Relaxed crystal structures

Cu2V2O7 (C2/c), relaxed in r2SCAN+U+rVV10:
{"group": "C2/c", "cell": {"a": 7.623, "b": 7.999, "c": 10.089, "beta": 109.91}, "sites": [["Cu", "8f", 0.1883, 0.0727, 0.4855], ["V", "8f", 0.2266, 0.2776, 0.7875], ["O", "4e", 0, 0.6375, 0.25], ["O", "8f", 0.1206, 0.0873, 0.1035], ["O", "8f", 0.2383, 0.0957, 0.8675], ["O", "8f", 0.2316, 0.2525, 0.3703]]}
